Relaxed point defects in Zn4Se3S (P-43m)

Each is one defect in a periodic cell, named by the atoms that it adds and removes. Nearby atoms may have rearranged, and its site needn't be the most stable one. Unless it was free, the lattice is the bulk crystal's, which may come from another functional.

One interstitial F atom (FS6Se18Zn24, charge +1), loosely relaxed in r2SCAN:
49
Lattice="-5.5974 -5.5974 5.5974 -5.5974 5.5974 5.5974 -5.5974 0 -11.1948" pbc="T T T"
Se -8.357 0.004 -8.376
Zn -6.933 1.375 -6.932
Se -8.781 -3.16 -5.987
S -11.192 0.007 -5.559
S -5.518 0.024 -5.608
Se -8.371 2.781 -5.578
F -7.834 -2.587 -4.48
Zn -12.524 -1.433 -4.258
Zn -10.03 -4.463 -4.204
Zn -9.801 1.369 -4.213
Zn -12.598 4.12 -4.168
Zn -6.568 -1.069 -3.904
Se -11.147 -2.826 -2.804
Se -2.787 -0.02 -2.799
Se -8.366 0.036 -2.748
Se -11.166 2.773 -2.744
Zn -12.467 1.183 -1.478
Zn -9.776 -1.397 -1.352
Zn -9.765 4.217 -1.351
Zn -4.149 -1.364 -1.287
Zn -6.911 1.383 -1.318
Se -8.326 -2.805 0.002
S -11.172 -0.039 0.01
S -5.551 -0.014 0.021
Se -8.363 2.79 0.02
Zn -9.758 -4.203 1.368
Zn -12.532 -1.391 1.385
Zn -6.913 -1.365 1.371
Zn -9.778 1.332 1.351
Zn -4.211 1.358 1.372
Zn -6.941 4.221 1.381
Se -5.56 -2.874 2.82
Se -11.158 -2.819 2.803
Se -13.98 0.002 2.769
Se -8.369 -0.041 2.806
Se -5.602 2.752 2.796
Se -11.05 2.763 2.88
Zn -6.973 -4.294 4.244
Zn -9.812 -1.389 4.245
Zn -4.329 -1.218 4.16
Zn -6.97 1.343 4.236
Zn -12.533 1.359 4.214
Zn -4.247 4.147 4.241
Se -8.373 -2.836 5.588
S -11.206 -0.043 5.579
Se -8.394 2.723 5.644
S -5.7 5.43 5.585
Zn -9.841 1.275 6.932
Se -8.412 -0.11 8.363

One interstitial F atom (FS12Se36Zn48, charge -1), relaxed in r2SCAN:
97
Lattice="5.5974 11.1948 5.5974 5.5974 5.5974 -11.1948 -5.5974 11.1948 -5.5974" pbc="T T T"
Se 2.805 11.185 -13.984
Se 0.004 13.989 -13.995
Se 2.795 16.787 -13.863
Zn 1.342 15.415 -12.508
Zn 4.242 18.165 -12.514
Se 2.793 8.406 -11.183
S 0.017 11.197 -11.208
S 5.58 11.223 -11.203
Se 2.786 13.975 -11.167
S -0.024 16.784 -11.168
Se 2.782 19.599 -11.176
S 5.581 22.366 -11.199
Zn 4.279 9.81 -9.827
Zn 1.339 12.56 -9.792
Zn -1.366 15.408 -9.794
Zn 4.229 15.424 -9.833
Zn 1.352 18.142 -9.825
Zn 4.224 21.02 -9.826
Zn 6.946 23.709 -9.826
Se 2.797 5.598 -8.387
Se 5.649 8.348 -8.439
Se 2.819 11.177 -8.412
Se 8.404 11.215 -8.368
Se 5.599 13.986 -8.401
Se 2.787 16.774 -8.396
Se 5.599 19.583 -8.397
Se 2.799 22.389 -8.386
Se -0.053 13.95 -8.349
Zn 4.264 6.969 -6.978
Zn 1.393 9.818 -6.972
Zn 6.945 9.81 -6.986
Zn 4.238 12.542 -6.97
Zn 1.329 15.404 -6.969
Zn 6.963 15.421 -6.971
Zn 4.234 18.134 -6.972
Zn 9.798 18.16 -6.959
Zn 1.36 21.022 -6.959
Zn 6.966 21.024 -6.962
Zn 4.244 23.755 -6.956
Zn -1.492 12.449 -6.854
Se 2.803 2.809 -5.61
S 0.01 5.584 -5.593
Se 2.816 8.386 -5.605
F -2.799 11.197 -5.605
S 0.104 11.191 -5.604
S 5.594 11.179 -5.6
Se 2.81 13.994 -5.614
Se 8.377 13.981 -5.589
Se -2.802 14.127 -5.599
S 0.016 16.809 -5.589
S 5.609 16.789 -5.605
S 11.091 16.793 -5.596
Se 2.802 19.571 -5.615
Zn -1.49 9.94 -4.344
Zn -4.11 12.452 -4.342
Zn 4.243 15.422 -4.256
Zn 4.25 21.012 -4.276
Zn 1.339 6.996 -4.234
Zn 4.227 9.827 -4.232
Zn 6.95 12.538 -4.232
Zn 1.391 12.557 -4.236
Zn 9.81 15.417 -4.231
Zn -1.351 15.468 -4.214
Zn 6.969 18.149 -4.232
Zn 1.356 18.18 -4.208
Se 2.797 22.387 -2.933
Se 2.788 5.627 -2.813
Se -0.052 8.443 -2.85
Se 5.593 8.392 -2.793
Se 2.8 11.186 -2.787
Se -0.002 13.983 -2.797
Se 5.596 13.992 -2.799
Se 2.8 16.77 -2.821
Se 5.599 19.585 -2.807
Se 0.055 19.631 -2.747
Zn 1.344 4.285 -1.38
Zn -1.362 7.001 -1.387
Zn 4.232 6.953 -1.352
Zn 1.34 9.806 -1.385
Zn 4.233 12.548 -1.362
Zn 1.36 15.421 -1.372
Zn 6.963 15.432 -1.365
Zn 4.251 18.113 -1.384
Zn -1.336 18.188 -1.363
Zn 1.486 21.136 -1.255
Se 2.799 8.398 0.002
S 0.013 11.185 0.013
S 5.582 11.183 -0.009
Se 2.8 13.991 -0.003
Se 2.801 19.458 -0.005
Zn 6.944 12.571 1.323
Zn 1.373 6.948 1.357
Zn 4.261 9.799 1.389
Zn 1.372 12.546 1.359
Zn 4.235 15.427 1.364
Se 2.799 11.182 2.788
Se 5.594 13.991 2.801

One interstitial F atom (FS12Se36Zn48, atomic moments summing to 0.7 μB), relaxed in r2SCAN:
97
Lattice="5.5974 11.1948 5.5974 5.5974 5.5974 -11.1948 -5.5974 11.1948 -5.5974" pbc="T T T"
Se 2.806 11.178 -13.978
Se 2.785 16.786 -13.858
Zn 1.337 15.407 -12.509
Zn 4.24 18.154 -12.517
Se 2.789 8.402 -11.19
S 0.016 11.194 -11.206
S 5.578 11.217 -11.202
Se 2.787 13.97 -11.175
S -0.025 16.781 -11.171
Se 2.78 19.59 -11.176
S 5.577 22.364 -11.201
Zn 4.273 9.804 -9.835
Zn 1.344 12.55 -9.801
Zn -1.358 15.4 -9.796
Zn 4.227 15.417 -9.835
Zn 1.351 18.132 -9.821
Zn 4.223 21.014 -9.83
Zn 6.949 23.695 -9.827
Se 2.794 5.597 -8.385
Se 5.645 8.357 -8.437
Se 2.818 11.178 -8.415
Se 8.396 11.21 -8.369
Se -0.045 13.947 -8.352
Se 5.601 13.985 -8.402
Se 2.788 16.767 -8.391
Se 5.596 19.579 -8.4
Se 2.799 22.383 -8.387
Se 5.602 25.179 -8.402
Zn 4.262 6.957 -6.979
Zn 1.396 9.811 -6.969
Zn 6.945 9.806 -6.98
Zn 4.24 12.536 -6.971
Zn 1.326 15.399 -6.964
Zn 6.964 15.418 -6.968
Zn 4.229 18.129 -6.972
Zn 9.799 18.147 -6.96
Zn 1.355 21.018 -6.958
Zn 6.959 21.018 -6.963
Zn 4.238 23.746 -6.953
Zn -1.489 12.439 -6.854
Se 2.805 2.811 -5.609
S 0.017 5.579 -5.592
Se 2.813 8.372 -5.603
F -2.8 11.183 -5.604
S 0.105 11.183 -5.606
S 5.596 11.179 -5.6
Se 2.811 13.99 -5.615
Se 8.384 13.974 -5.595
Se -2.803 14.134 -5.598
S 0.018 16.809 -5.592
S 5.604 16.785 -5.607
S 11.089 16.783 -5.595
Se 2.797 19.566 -5.614
Zn -1.49 9.93 -4.34
Zn -4.119 12.443 -4.344
Zn 4.245 15.415 -4.256
Zn 4.251 21.002 -4.278
Zn 1.331 6.988 -4.223
Zn 4.231 9.821 -4.242
Zn 1.393 12.547 -4.238
Zn 6.957 12.534 -4.234
Zn 9.806 15.412 -4.229
Zn -1.352 15.473 -4.218
Zn 6.967 18.141 -4.236
Zn 1.355 18.171 -4.205
Se 2.803 22.387 -2.938
Se 2.797 5.621 -2.819
Se -0.047 8.439 -2.838
Se 5.591 8.389 -2.795
Se 2.807 11.181 -2.793
Se -0.005 13.978 -2.806
Se 5.597 13.984 -2.8
Se 2.797 16.76 -2.822
Se 0.054 19.626 -2.754
Se 5.598 19.579 -2.8
Zn 1.344 4.286 -1.384
Zn -1.359 6.991 -1.39
Zn 1.342 9.806 -1.385
Zn 4.23 12.541 -1.363
Zn 1.354 15.415 -1.371
Zn 6.961 15.423 -1.368
Zn 4.249 18.093 -1.379
Zn -1.333 18.178 -1.374
Zn 4.227 6.951 -1.35
Zn 1.489 21.128 -1.257
Se 2.798 8.403 0.004
S 0.009 11.177 0.011
S 5.579 11.18 -0.009
Se 2.799 13.988 -0.001
Se 2.803 19.448 -0.004
Zn 6.945 12.56 1.32
Zn 1.373 6.945 1.354
Zn 4.264 9.797 1.391
Zn 1.368 12.537 1.359
Zn 4.238 15.423 1.365
Se 2.797 11.181 2.787
Se 5.596 13.986 2.803
